Relaxed structures from a DFT study of these cases:
- the reaction Hf* + F* + H(Me2amd)(g) → Hf(Me2amd)* + HF(g) (Me2amd = N,N'-dimethylacetamidinate) at a top Hf atom (originally bonded to already come out onto the surface, 6.3 Å from its site, and has 6 F) on fluorinated monoclinic HfO2(-111), with 18.3 F per nm²
- the reaction Hf(Me2amd)* + 3 F* → Hf vacancy + HfF3(Me2amd)(g) (Me2amd = N,N'-dimethylacetamidinate) at a top Hf atom (originally bonded to already come out onto the surface, 6.3 Å from its site, and has 6 F) on fluorinated monoclinic HfO2(-111), with 18.3 F per nm²
- the reaction Hf* + 4 F* → Hf vacancy + HfF4(g) at a top Hf atom (originally bonded to already come out onto the surface, 6.3 Å from its site, and has 6 F) on fluorinated monoclinic HfO2(-111), with 18.3 F per nm²
- the reaction Hf* + 4 F* + H(Me2amd)(g) → Hf vacancy + HfF3(Me2amd)(g) + HF(g) (Me2amd = N,N'-dimethylacetamidinate) at a top Hf atom (originally bonded to already come out onto the surface, 6.3 Å from its site, and has 6 F) on fluorinated monoclinic HfO2(-111), with 18.3 F per nm²
- a top Hf atom (originally bonded to already come out onto the surface, 6.3 Å from its site, and has 6 F) carrying 1 Me2amd (the surface has 1 F fewer; Me2amd = N,N'-dimethylacetamidinate) on fluorinated monoclinic HfO2(-111), with 18.3 F per nm²

They can include metastable forms and reference structures, such as a clean host or a free molecule. Learned potentials proposed many of the starting structures, and made any amorphous part.

A slab (C4F47H9Hf36N2O48), relaxed in r2SCAN+rVV10 with the first 48 atoms held:
146
Lattice="11.8704 0 0 -4.9449 11.0328 0 0 0 30" pbc="T T F"
F 9.338 1.95 6.002
F 3.736 5.632 6
F -1.868 9.308 6
F 6.496 1.331 6.55
F 0.893 5.012 6.549
F 7.156 8.689 6.55
F 2.478 2.904 6.79
F 8.741 6.584 6.793
F 3.136 10.257 6.793
F -0.059 2.375 6.91
F 6.208 6.051 6.912
F 0.603 9.726 6.913
F 7.902 3.656 7.112
F 2.297 7.333 7.113
F -3.308 11.009 7.113
F 10.588 0.273 7.436
F 4.982 3.952 7.436
F -0.624 7.63 7.437
O 4.238 0.622 7.831
Hf 9.644 2.478 7.787
O -1.368 4.301 7.831
Hf 4.039 6.155 7.787
O 4.898 7.978 7.832
Hf -1.566 9.832 7.787
Hf 6.326 0.195 8.047
Hf 0.721 3.875 8.045
Hf 6.986 7.552 8.046
Hf 3.796 2.488 8.232
Hf -1.809 6.166 8.234
Hf 4.457 9.844 8.233
F 8.348 0.873 8.5
F 2.743 4.551 8.499
F -2.862 8.229 8.502
Hf 0.484 0.349 8.714
Hf 6.749 4.027 8.713
Hf 1.143 7.705 8.713
F 1.806 2.053 8.871
O 5.873 2.157 8.941
F 8.072 5.729 8.873
O 0.267 5.835 8.941
F 2.467 9.407 8.875
O 6.533 9.512 8.942
O -0.677 2.062 9.205
O 5.588 5.74 9.205
O -0.017 9.419 9.206
O 8.494 3.226 9.455
O 2.889 6.904 9.455
O -2.716 10.583 9.456
O 3.805 2.912 10.196
O -1.773 6.599 10.162
O 4.468 10.269 10.167
O 6.587 0.211 10.482
O 1.012 3.854 10.524
O 7.272 7.568 10.456
O 0.229 0.262 10.809
O 6.482 3.93 10.83
O 0.867 7.606 10.816
Hf 5.484 1.999 11.136
Hf -0.068 5.632 11.109
Hf 6.141 9.332 11.078
O 4.881 7.768 11.227
O 4.21 0.42 11.331
Hf -0.292 2.308 11.301
O -1.402 4.106 11.285
Hf 5.977 5.993 11.288
Hf 0.386 9.665 11.294
O 9.597 1.689 11.511
Hf 8.535 3.484 11.528
O 4.044 5.355 11.529
Hf 2.93 7.138 11.519
Hf -2.668 10.839 11.477
O -1.577 9.051 11.58
Hf 8.35 0.116 11.708
Hf -2.851 7.455 11.661
Hf 2.774 3.801 11.792
O 1.871 1.8 12.033
O 8.028 5.574 11.975
O 2.406 9.209 11.978
O 1.677 5.585 12.31
O -3.986 9.272 12.305
O 7.2 1.872 12.369
O -1.184 6.528 12.622
O 5.142 10.217 12.645
O 4.47 2.89 12.746
O -0.256 2.434 13.266
O 5.97 6.221 13.363
O 0.445 9.967 13.357
O 3.436 7.54 13.547
O 8.56 3.687 13.595
O -3.243 7.295 13.838
O -2.425 10.91 13.792
O 3.063 10.964 13.837
O 2.295 3.602 13.988
F 0.829 7.425 13.969
Hf 1.32 1.797 14.096
Hf 7.705 5.425 14.098
Hf 2.17 9.076 14.102
F -0.064 4.973 14.287
F -4.809 11 14.277
Hf -3.509 9.236 14.432
F 5.54 1.337 14.62
Hf 7.722 1.983 14.577
F 6.334 3.741 14.557
Hf -1.173 6.816 14.58
F 6.22 8.687 14.638
Hf 5.023 10.675 14.624
O 9.699 1.572 14.82
Hf 4.302 3.279 14.788
O -1.533 8.777 14.944
O 3.909 5.221 14.978
Hf 1.784 5.495 14.99
Hf 4.815 7.003 15.035
Hf -0.657 10.648 15
F 3.175 1.616 15.349
F 3.865 9.2 15.441
F 9.338 5.611 15.452
F 6.674 6.093 15.723
F 1.064 9.627 15.73
F 2.571 7.197 15.8
F 0.421 1.983 15.906
F 0.16 6.52 16.093
F 7.505 0.866 16.182
F 8.377 3.187 16.175
F -3.79 9.597 16.278
F 1.829 4.387 16.509
F 5.58 11.011 16.539
F 4.922 3.08 16.589
Hf 10.284 2.268 16.77
F -1.003 4.063 16.845
F 4.931 7.393 16.894
F -0.972 10.735 16.866
H 1.577 1.642 18.397
H 7.19 2.362 18.35
H 0.865 0.028 18.459
N -0.491 1.64 18.529
N 9.2 1.908 18.552
C 0.786 1.047 18.851
H 7.486 0.82 19.143
C 7.843 1.85 19.052
C 10.266 1.424 19.209
H 0.96 1.02 19.93
H 7.756 2.345 20.024
H 5.495 10.668 20.33
C 10.201 0.688 20.504
H 9.215 0.752 20.954
H 10.944 1.079 21.199

A slab (C4F47H9Hf36N2O48), relaxed in r2SCAN+rVV10 with the first 48 atoms held:
146
Lattice="11.8704 0 0 -4.9449 11.0328 0 0 0 30" pbc="T T F"
F 9.338 1.95 6.002
F 3.736 5.632 6
F -1.868 9.308 6
F 6.496 1.331 6.55
F 0.893 5.012 6.549
F 7.156 8.689 6.55
F 2.478 2.904 6.79
F 8.741 6.584 6.793
F 3.136 10.257 6.793
F -0.059 2.375 6.91
F 6.208 6.051 6.912
F 0.603 9.726 6.913
F 7.902 3.656 7.112
F 2.297 7.333 7.113
F -3.308 11.009 7.113
F 10.588 0.273 7.436
F 4.982 3.952 7.436
F -0.624 7.63 7.437
O 4.238 0.622 7.831
Hf 9.644 2.478 7.787
O -1.368 4.301 7.831
Hf 4.039 6.155 7.787
O 4.898 7.978 7.832
Hf -1.566 9.832 7.787
Hf 6.326 0.195 8.047
Hf 0.721 3.875 8.045
Hf 6.986 7.552 8.046
Hf 3.796 2.488 8.232
Hf -1.809 6.166 8.234
Hf 4.457 9.844 8.233
F 8.348 0.873 8.5
F 2.743 4.551 8.499
F -2.862 8.229 8.502
Hf 0.484 0.349 8.714
Hf 6.749 4.027 8.713
Hf 1.143 7.705 8.713
F 1.806 2.053 8.871
O 5.873 2.157 8.941
F 8.072 5.729 8.873
O 0.267 5.835 8.941
F 2.467 9.407 8.875
O 6.533 9.512 8.942
O -0.677 2.062 9.205
O 5.588 5.74 9.205
O -0.017 9.419 9.206
O 8.494 3.226 9.455
O 2.889 6.904 9.455
O -2.716 10.583 9.456
O 3.795 2.927 10.184
O -1.794 6.549 10.171
O 4.471 10.27 10.167
O 6.569 0.203 10.472
O 0.975 3.848 10.497
O 7.281 7.578 10.476
O 0.224 0.238 10.783
O 6.47 3.942 10.822
O 0.873 7.618 10.811
Hf 5.447 2 11.122
Hf -0.078 5.618 11.091
Hf 6.154 9.33 11.107
O 4.871 7.778 11.209
O 4.178 0.428 11.3
Hf -0.327 2.232 11.308
Hf 5.98 6.005 11.288
Hf 0.372 9.667 11.279
O 9.563 1.689 11.5
Hf 8.512 3.502 11.52
O -1.353 4.039 11.466
Hf 2.929 7.152 11.511
O -1.577 9.061 11.55
Hf -2.701 10.841 11.504
O 4.048 5.367 11.559
Hf 8.328 0.104 11.689
Hf -2.855 7.476 11.699
Hf 2.747 3.806 11.77
O 1.748 1.897 12.036
O 8.039 5.568 11.971
O 2.413 9.224 12.022
O 7.173 1.908 12.321
O 1.666 5.596 12.298
O -3.968 9.289 12.367
O -1.161 6.524 12.585
O 5.122 10.213 12.636
O 4.412 2.852 12.727
O -0.382 1.422 13.312
O 6.039 6.35 13.332
O 0.492 10.101 13.325
O 3.365 7.481 13.545
O 8.528 3.689 13.582
O -2.395 10.975 13.68
O 8.057 0.061 13.825
O -3.184 7.273 13.837
O 2.283 3.633 13.939
F 0.845 7.523 13.888
Hf 7.715 5.452 14.119
Hf 2.26 9.154 14.144
Hf 1.395 1.734 14.169
F 0.015 4.981 14.248
F 6.233 3.819 14.31
Hf 10.257 0.09 14.455
Hf 7.612 2.054 14.471
Hf -1.142 6.766 14.538
F 6.39 8.705 14.576
F 5.542 1.387 14.661
O -1.349 8.747 14.704
Hf -3.387 9.172 14.688
Hf 4.256 3.409 14.75
Hf 1.886 5.7 14.806
O 3.958 5.363 14.89
Hf -0.668 10.681 14.853
O 9.508 1.788 15.044
Hf 4.913 7.175 14.963
F 4.13 9.305 15.14
F -4.522 10.9 15.1
F 3.251 1.644 15.351
F -2.469 5.514 15.427
F 6.615 6.029 15.712
F 2.518 7.506 15.74
F 1.001 9.797 15.749
F 0.564 2.358 15.756
F 0.21 6.572 16.026
F 7.45 0.895 16.249
F 7.889 3.294 16.159
F -2.223 10.417 16.173
F -3.61 8.236 16.327
F 1.969 4.666 16.387
F 4.932 3.194 16.531
F 10.233 0.042 16.565
F 4.923 7.473 16.842
Hf 9.159 1.81 17.217
F -1.323 2.994 17.694
H 6.846 4.173 18.388
H 5.056 9.762 18.694
N 7.792 2.378 18.791
N 8.912 0.483 18.881
H 3.343 9.493 18.989
H 5.775 2.96 19.066
C 6.788 3.367 19.116
C 4.195 10.134 19.243
C 7.92 1.212 19.409
H 6.956 3.791 20.111
H 1.569 10.867 20.204
H 4.398 10.029 20.313
C 7.059 0.726 20.524
H 6.347 1.482 20.844
H 7.679 0.43 21.371

A slab (C4F47H9Hf36N2O48), relaxed in r2SCAN+rVV10 with the first 48 atoms held:
146
Lattice="11.8704 0 0 -4.9449 11.0328 0 0 0 30" pbc="T T F"
F 9.338 1.95 6.002
F 3.736 5.632 6
F -1.868 9.308 6
F 6.496 1.331 6.55
F 0.893 5.012 6.549
F 7.156 8.689 6.55
F 2.478 2.904 6.79
F 8.741 6.584 6.793
F 3.136 10.257 6.793
F -0.059 2.375 6.91
F 6.208 6.051 6.912
F 0.603 9.726 6.913
F 7.902 3.656 7.112
F 2.297 7.333 7.113
F -3.308 11.009 7.113
F 10.588 0.273 7.436
F 4.982 3.952 7.436
F -0.624 7.63 7.437
O 4.238 0.622 7.831
Hf 9.644 2.478 7.787
O -1.368 4.301 7.831
Hf 4.039 6.155 7.787
O 4.898 7.978 7.832
Hf -1.566 9.832 7.787
Hf 6.326 0.195 8.047
Hf 0.721 3.875 8.045
Hf 6.986 7.552 8.046
Hf 3.796 2.488 8.232
Hf -1.809 6.166 8.234
Hf 4.457 9.844 8.233
F 8.348 0.873 8.5
F 2.743 4.551 8.499
F -2.862 8.229 8.502
Hf 0.484 0.349 8.714
Hf 6.749 4.027 8.713
Hf 1.143 7.705 8.713
F 1.806 2.053 8.871
O 5.873 2.157 8.941
F 8.072 5.729 8.873
O 0.267 5.835 8.941
F 2.467 9.407 8.875
O 6.533 9.512 8.942
O -0.677 2.062 9.205
O 5.588 5.74 9.205
O -0.017 9.419 9.206
O 8.494 3.226 9.455
O 2.889 6.904 9.455
O -2.716 10.583 9.456
O 4.48 10.285 10.135
O 3.78 2.925 10.186
O -1.795 6.534 10.182
O 6.53 0.213 10.449
O 0.977 3.848 10.498
O 7.3 7.555 10.468
O 0.23 0.236 10.778
O 6.469 3.946 10.82
O 0.864 7.609 10.819
Hf 6.179 9.3 11.042
Hf 5.436 2.011 11.126
Hf -0.068 5.622 11.097
O 4.884 7.768 11.156
O 4.166 0.435 11.348
Hf -0.338 2.233 11.29
Hf 5.976 5.992 11.292
Hf 0.352 9.674 11.333
O 9.561 1.684 11.476
Hf 8.507 3.49 11.539
O -1.347 4.036 11.484
Hf 2.934 7.169 11.512
Hf -2.705 10.84 11.53
Hf 8.283 0.126 11.607
O 4.044 5.382 11.551
O -1.598 9.06 11.578
Hf -2.852 7.459 11.71
Hf 2.745 3.821 11.779
O 8.046 5.545 11.996
O 2.397 9.245 11.954
O 1.724 1.904 12.077
O 7.167 1.921 12.31
O 1.68 5.597 12.318
O -3.997 9.278 12.362
O 5.066 10.171 12.51
O -1.133 6.544 12.602
O 4.406 2.913 12.702
O -0.403 1.327 13.273
O 6.053 6.323 13.344
O 0.503 10.058 13.391
O 3.499 7.637 13.505
O 8.603 3.646 13.617
O 8.093 0.068 13.731
O -2.495 10.995 13.718
O -3.178 7.272 13.84
F 0.928 7.453 13.938
O 2.231 3.579 13.961
Hf 7.741 5.416 14.129
Hf 2.274 9.194 14.103
Hf 1.348 1.692 14.151
F -0.029 4.924 14.276
Hf 5.308 10.909 14.275
F 6.294 3.741 14.367
F 5.42 1.393 14.501
Hf 7.644 1.98 14.546
Hf -1.104 6.802 14.549
F 6.246 8.808 14.453
Hf 4.261 3.309 14.748
Hf -3.42 9.19 14.661
O 3.938 5.28 14.809
O -1.384 8.739 14.831
Hf 1.855 5.563 14.886
Hf 4.88 7.085 14.964
O 9.589 1.536 15.14
Hf -0.623 10.653 15.161
F -4.683 10.907 15.214
F 4.057 9.479 15.309
F 3.108 1.692 15.426
F -2.446 5.556 15.427
F 0.212 2.412 15.729
F 6.594 5.943 15.711
F 1.103 9.506 15.73
F 2.72 7.265 15.754
F 0.265 6.519 16.043
F 7.222 0.952 16.124
F 8.237 3.36 16.144
F -2.476 10.41 16.123
F 8.005 8.271 16.27
F 1.964 4.484 16.439
F 4.993 3.223 16.511
Hf 10.147 2.644 16.782
F 5.093 7.637 16.782
F 4.731 0.192 16.916
F -1.045 4.331 17.316
H 1.066 0.599 17.667
H 6.965 10.213 17.899
N 10.936 1.071 17.98
C 0.212 0.214 18.217
H 7.037 2.735 18.326
N 8.928 1.881 18.367
C 9.771 0.891 18.628
H 7.011 1 18.571
C 7.548 1.915 18.824
H 4.615 9.83 18.859
H 0.479 0.207 19.277
C 4.54 10.734 19.471
H 7.51 2.083 19.903
H 3.551 10.783 19.917
H 5.292 10.645 20.257

A slab (C4F47H9Hf36N2O48), relaxed in r2SCAN+rVV10 with the first 48 atoms held:
146
Lattice="11.8704 0 0 -4.9449 11.0328 0 0 0 30" pbc="T T F"
F 9.338 1.95 6.002
F 3.736 5.632 6
F -1.868 9.308 6
F 6.496 1.331 6.55
F 0.893 5.012 6.549
F 7.156 8.689 6.55
F 2.478 2.904 6.79
F 8.741 6.584 6.793
F 3.136 10.257 6.793
F -0.059 2.375 6.91
F 6.208 6.051 6.912
F 0.603 9.726 6.913
F 7.902 3.656 7.112
F 2.297 7.333 7.113
F -3.308 11.009 7.113
F 10.588 0.273 7.436
F 4.982 3.952 7.436
F -0.624 7.63 7.437
O 4.238 0.622 7.831
Hf 9.644 2.478 7.787
O -1.368 4.301 7.831
Hf 4.039 6.155 7.787
O 4.898 7.978 7.832
Hf -1.566 9.832 7.787
Hf 6.326 0.195 8.047
Hf 0.721 3.875 8.045
Hf 6.986 7.552 8.046
Hf 3.796 2.488 8.232
Hf -1.809 6.166 8.234
Hf 4.457 9.844 8.233
F 8.348 0.873 8.5
F 2.743 4.551 8.499
F -2.862 8.229 8.502
Hf 0.484 0.349 8.714
Hf 6.749 4.027 8.713
Hf 1.143 7.705 8.713
F 1.806 2.053 8.871
O 5.873 2.157 8.941
F 8.072 5.729 8.873
O 0.267 5.835 8.941
F 2.467 9.407 8.875
O 6.533 9.512 8.942
O -0.677 2.062 9.205
O 5.588 5.74 9.205
O -0.017 9.419 9.206
O 8.494 3.226 9.455
O 2.889 6.904 9.455
O -2.716 10.583 9.456
O 3.811 2.926 10.183
O -1.775 6.621 10.176
O 4.485 10.295 10.162
O 6.61 0.205 10.485
O 1.028 3.887 10.527
O 7.268 7.569 10.496
O 0.219 0.271 10.814
O 6.476 3.937 10.817
O 0.885 7.599 10.78
Hf 5.498 1.963 11.103
Hf -0.1 5.656 11.127
Hf 6.153 9.338 11.102
O 4.185 0.416 11.167
O -1.399 4.091 11.176
O 4.846 7.782 11.24
Hf -0.278 2.332 11.305
Hf 5.968 6.013 11.293
Hf 0.366 9.658 11.325
Hf 8.539 3.483 11.475
Hf 2.912 7.158 11.514
Hf -2.677 10.86 11.485
O 9.656 1.694 11.579
O 4.035 5.371 11.582
O -1.566 9.051 11.611
Hf 8.363 0.122 11.705
Hf -2.834 7.475 11.72
Hf 2.774 3.785 11.761
O 8.022 5.539 11.966
O 2.438 9.225 11.978
O 1.755 1.847 12.054
O 7.256 1.925 12.338
O -3.962 9.291 12.333
O 1.648 5.599 12.391
O 5.072 10.165 12.63
O 4.47 2.798 12.675
O -1.245 6.375 12.679
F 0.466 8.017 13.221
O 6.103 6.452 13.33
O 0.524 10.395 13.288
O -0.186 2.791 13.354
O 2.633 0.04 13.601
O 8.885 3.707 13.551
O 3.169 7.399 13.674
F 0.065 0.162 13.901
O 2.425 3.623 13.923
O -3.151 7.389 13.88
O 3.071 11.02 13.865
Hf 7.783 5.521 14.029
Hf 2.066 9.164 14.047
F 6.463 3.796 14.118
Hf 1.454 1.773 14.17
F 6.234 8.804 14.485
Hf 7.73 2.009 14.559
F 0.079 5.143 14.564
Hf -1.016 7.095 14.625
Hf -3.528 9.396 14.554
Hf 5.048 10.701 14.617
F 5.643 1.495 14.663
Hf 4.454 3.345 14.664
O 4.216 5.263 14.664
Hf 2.2 5.655 14.667
O 9.747 1.624 14.79
O -1.484 9.019 14.89
Hf -0.661 10.859 14.945
Hf -1.362 3.488 14.977
F -2.279 5.471 15.074
Hf 4.988 7.117 15.123
F 1.048 7.354 15.274
F 3.844 9.142 15.319
F 3.27 1.782 15.357
F 1.598 0.066 15.736
F 0.349 2.437 15.737
F 6.715 5.949 15.688
F 1.106 9.872 15.668
F 8.389 3.492 15.869
F 3.212 6.838 16.137
F 7.588 1.053 16.221
F -3.742 8.5 16.219
F 1.989 4.627 16.281
F 5.908 10.642 16.325
F 5.255 3.324 16.409
N -0.93 6.617 16.792
F 5.469 7.736 16.839
F -0.752 10.982 16.842
H -0.242 8.605 16.924
N -1.143 4.283 16.974
H 10.408 2.211 17.223
C -1.067 5.494 17.52
C -0.636 7.833 17.57
C -1.354 3.115 17.835
H -1.537 8.24 18.036
H 0.126 7.658 18.329
H 9.591 3.189 18.409
H -0.503 2.928 18.492
C -1.096 5.614 19.018
H -1.658 6.492 19.328
H -0.076 5.726 19.396
H -1.53 4.741 19.489

A slab (C4F47H9Hf36N2O48), relaxed in r2SCAN+rVV10 with the first 48 atoms held:
146
Lattice="11.8704 0 0 -4.9449 11.0328 0 0 0 30" pbc="T T F"
F 9.338 1.95 6.002
F 3.736 5.632 6
F -1.868 9.308 6
F 6.496 1.331 6.55
F 0.893 5.012 6.549
F 7.156 8.689 6.55
F 2.478 2.904 6.79
F 8.741 6.584 6.793
F 3.136 10.257 6.793
F -0.059 2.375 6.91
F 6.208 6.051 6.912
F 0.603 9.726 6.913
F 7.902 3.656 7.112
F 2.297 7.333 7.113
F -3.308 11.009 7.113
F 10.588 0.273 7.436
F 4.982 3.952 7.436
F -0.624 7.63 7.437
O 4.238 0.622 7.831
Hf 9.644 2.478 7.787
O -1.368 4.301 7.831
Hf 4.039 6.155 7.787
O 4.898 7.978 7.832
Hf -1.566 9.832 7.787
Hf 6.326 0.195 8.047
Hf 0.721 3.875 8.045
Hf 6.986 7.552 8.046
Hf 3.796 2.488 8.232
Hf -1.809 6.166 8.234
Hf 4.457 9.844 8.233
F 8.348 0.873 8.5
F 2.743 4.551 8.499
F -2.862 8.229 8.502
Hf 0.484 0.349 8.714
Hf 6.749 4.027 8.713
Hf 1.143 7.705 8.713
F 1.806 2.053 8.871
O 5.873 2.157 8.941
F 8.072 5.729 8.873
O 0.267 5.835 8.941
F 2.467 9.407 8.875
O 6.533 9.512 8.942
O -0.677 2.062 9.205
O 5.588 5.74 9.205
O -0.017 9.419 9.206
O 8.494 3.226 9.455
O 2.889 6.904 9.455
O -2.716 10.583 9.456
O 3.8 2.899 10.185
O -1.785 6.601 10.164
O 4.473 10.292 10.169
O 6.604 0.181 10.506
O 1.013 3.87 10.506
O 7.255 7.555 10.48
O 0.218 0.274 10.797
O 6.48 3.939 10.817
O 0.886 7.622 10.821
Hf 5.489 1.986 11.123
Hf -0.107 5.654 11.109
Hf 6.139 9.336 11.101
Hf -0.267 2.311 11.242
O 4.857 7.771 11.247
O 4.203 0.419 11.29
O -1.384 4.089 11.259
Hf 5.98 5.991 11.291
Hf 0.39 9.672 11.308
Hf 8.544 3.496 11.516
Hf 2.934 7.147 11.493
Hf -2.673 10.858 11.494
O 9.673 1.693 11.608
O 4.026 5.358 11.552
O -1.568 9.061 11.576
Hf -2.848 7.474 11.706
Hf 8.392 0.104 11.754
Hf 2.792 3.761 11.787
O 8.029 5.548 11.983
O 2.472 9.194 12.044
O 1.754 1.839 12.056
O 7.244 1.896 12.287
O 1.637 5.592 12.326
O -3.965 9.296 12.267
O -1.193 6.521 12.626
O 4.474 2.84 12.698
O 5.112 10.164 12.653
F -0.195 2.696 13.307
O 5.984 6.304 13.334
O 0.496 10.014 13.341
O 8.715 3.674 13.589
O 3.222 7.295 13.643
O -2.328 10.978 13.739
O 8.061 0.025 13.942
O 2.402 3.702 13.934
O -3.247 7.349 13.855
F 0.736 7.517 14.038
Hf 7.681 5.381 14.088
Hf 2.177 9.129 14.134
Hf 1.416 1.756 14.235
O 0.211 0.124 14.277
F 0 5.175 14.448
Hf -3.514 9.362 14.436
Hf 7.701 2.117 14.452
O 6.439 3.797 14.514
Hf 2.005 5.679 14.521
F 5.656 1.346 14.632
Hf -1.263 6.88 14.633
F 6.291 8.726 14.57
Hf 5.222 10.774 14.688
F 9.769 1.696 14.761
Hf 4.496 3.394 14.786
O -1.509 8.871 14.883
Hf 4.938 7.08 15.024
Hf -0.622 10.711 15.009
O 3.991 5.314 15.085
F 3.296 1.675 15.224
F 4.008 9.082 15.192
F 9.308 5.517 15.424
F 6.751 6.255 15.71
F 1.206 9.927 15.726
F 0.776 2.368 15.902
F 2.279 7.418 15.883
F 7.689 1.954 16.336
F -3.766 9.468 16.306
F 1.588 5.139 16.405
F -0.345 6.819 16.398
F 4.833 3.068 16.624
F 5.429 10.663 16.564
F -1.079 10.8 16.829
F 4.885 7.382 16.893
Hf 1.334 6.79 17.932
F 0.672 8.598 17.955
H 2.796 3.524 18.371
N 2.986 5.561 18.719
H 4.288 9.292 18.753
H 4.397 3.997 18.924
C 3.329 4.195 19.043
N 2.908 7.721 19.036
F 0.085 6.012 19.113
H 2.605 9.758 19.054
C 3.586 6.599 19.285
C 3.387 9.051 19.327
H 5.611 6.017 19.49
H 3.039 3.939 20.068
C 4.837 6.505 20.085
H 5.193 7.481 20.401
H 3.605 9.186 20.391
H 4.668 5.881 20.966

A slab (C4F47H9Hf36N2O48), relaxed in r2SCAN+rVV10 with the first 48 atoms held:
146
Lattice="11.8704 0 0 -4.9449 11.0328 0 0 0 30" pbc="T T F"
F 9.338 1.95 6.002
F 3.736 5.632 6
F -1.868 9.308 6
F 6.496 1.331 6.55
F 0.893 5.012 6.549
F 7.156 8.689 6.55
F 2.478 2.904 6.79
F 8.741 6.584 6.793
F 3.136 10.257 6.793
F -0.059 2.375 6.91
F 6.208 6.051 6.912
F 0.603 9.726 6.913
F 7.902 3.656 7.112
F 2.297 7.333 7.113
F -3.308 11.009 7.113
F 10.588 0.273 7.436
F 4.982 3.952 7.436
F -0.624 7.63 7.437
O 4.238 0.622 7.831
Hf 9.644 2.478 7.787
O -1.368 4.301 7.831
Hf 4.039 6.155 7.787
O 4.898 7.978 7.832
Hf -1.566 9.832 7.787
Hf 6.326 0.195 8.047
Hf 0.721 3.875 8.045
Hf 6.986 7.552 8.046
Hf 3.796 2.488 8.232
Hf -1.809 6.166 8.234
Hf 4.457 9.844 8.233
F 8.348 0.873 8.5
F 2.743 4.551 8.499
F -2.862 8.229 8.502
Hf 0.484 0.349 8.714
Hf 6.749 4.027 8.713
Hf 1.143 7.705 8.713
F 1.806 2.053 8.871
O 5.873 2.157 8.941
F 8.072 5.729 8.873
O 0.267 5.835 8.941
F 2.467 9.407 8.875
O 6.533 9.512 8.942
O -0.677 2.062 9.205
O 5.588 5.74 9.205
O -0.017 9.419 9.206
O 8.494 3.226 9.455
O 2.889 6.904 9.455
O -2.716 10.583 9.456
O 3.801 2.894 10.186
O -1.784 6.601 10.166
O 4.473 10.299 10.17
O 6.605 0.183 10.508
O 1.013 3.872 10.515
O 7.259 7.557 10.479
O 0.216 0.274 10.795
O 6.48 3.937 10.819
O 0.882 7.621 10.82
Hf 5.493 1.984 11.124
Hf -0.11 5.654 11.112
Hf 6.138 9.337 11.099
Hf -0.27 2.309 11.244
O 4.859 7.773 11.216
O 4.205 0.416 11.295
O -1.387 4.087 11.256
Hf 5.977 5.994 11.292
Hf 0.393 9.672 11.315
Hf 8.542 3.496 11.522
O 4.025 5.357 11.545
Hf 2.937 7.158 11.482
Hf -2.672 10.854 11.488
O 9.673 1.692 11.622
O -1.563 9.057 11.589
Hf -2.852 7.471 11.707
Hf 8.387 0.1 11.764
Hf 2.798 3.761 11.786
O 1.76 1.831 12.049
O 8.021 5.552 11.986
O 2.46 9.199 12.044
O 7.242 1.893 12.301
O 1.642 5.6 12.327
O -3.966 9.298 12.266
O -1.207 6.503 12.635
O 4.485 2.837 12.703
O 5.105 10.147 12.659
F -0.178 2.715 13.309
O 5.975 6.319 13.334
O 0.509 10.028 13.359
O 8.694 3.686 13.591
O 3.265 7.313 13.582
O -2.323 10.962 13.733
O 2.409 3.695 13.922
O -3.246 7.364 13.853
O 8.06 0.022 13.958
F 0.714 7.528 13.996
Hf 7.658 5.393 14.092
O 0.205 0.138 14.232
Hf 1.428 1.753 14.218
Hf 2.189 9.102 14.155
F 0.018 5.188 14.445
Hf -3.516 9.37 14.433
Hf 7.704 2.122 14.468
Hf 2.021 5.718 14.479
O 6.434 3.799 14.568
Hf -1.266 6.874 14.641
F 6.305 8.738 14.622
F 5.663 1.348 14.677
F 9.774 1.711 14.745
Hf 5.223 10.79 14.681
Hf 4.485 3.392 14.792
O -1.508 8.859 14.926
O 3.993 5.318 15.045
Hf -0.616 10.7 14.999
Hf 4.915 7.095 15.051
F 3.306 1.649 15.21
F 4.023 9.099 15.209
F 9.264 5.558 15.419
F 6.732 6.288 15.715
F 2.319 7.411 15.737
F 1.175 9.839 15.758
F 0.849 2.324 15.931
F 7.699 1.909 16.349
F 1.635 4.981 16.335
F -3.71 9.64 16.299
F -0.38 6.673 16.451
F 5.462 10.7 16.557
F 4.686 3.121 16.669
F -1.195 3.982 16.929
F 4.808 7.327 16.924
F -0.971 10.83 16.855
Hf 0.167 4.931 17.887
H 0.641 1.067 18.322
H 10.893 1.76 18.353
H 4.082 4.697 18.438
H 3.04 1.777 18.579
H 3.355 6.271 18.76
C -0.017 1.752 18.863
N 0.499 3.103 18.894
N 2.036 4.685 19.013
C 3.378 5.231 19.082
F -0.763 6.035 19.103
C 1.785 3.388 19.157
C 2.795 2.344 19.482
H -0.167 1.363 19.875
H 3.713 2.78 19.867
H 3.76 5.213 20.107
H 2.388 1.637 20.205
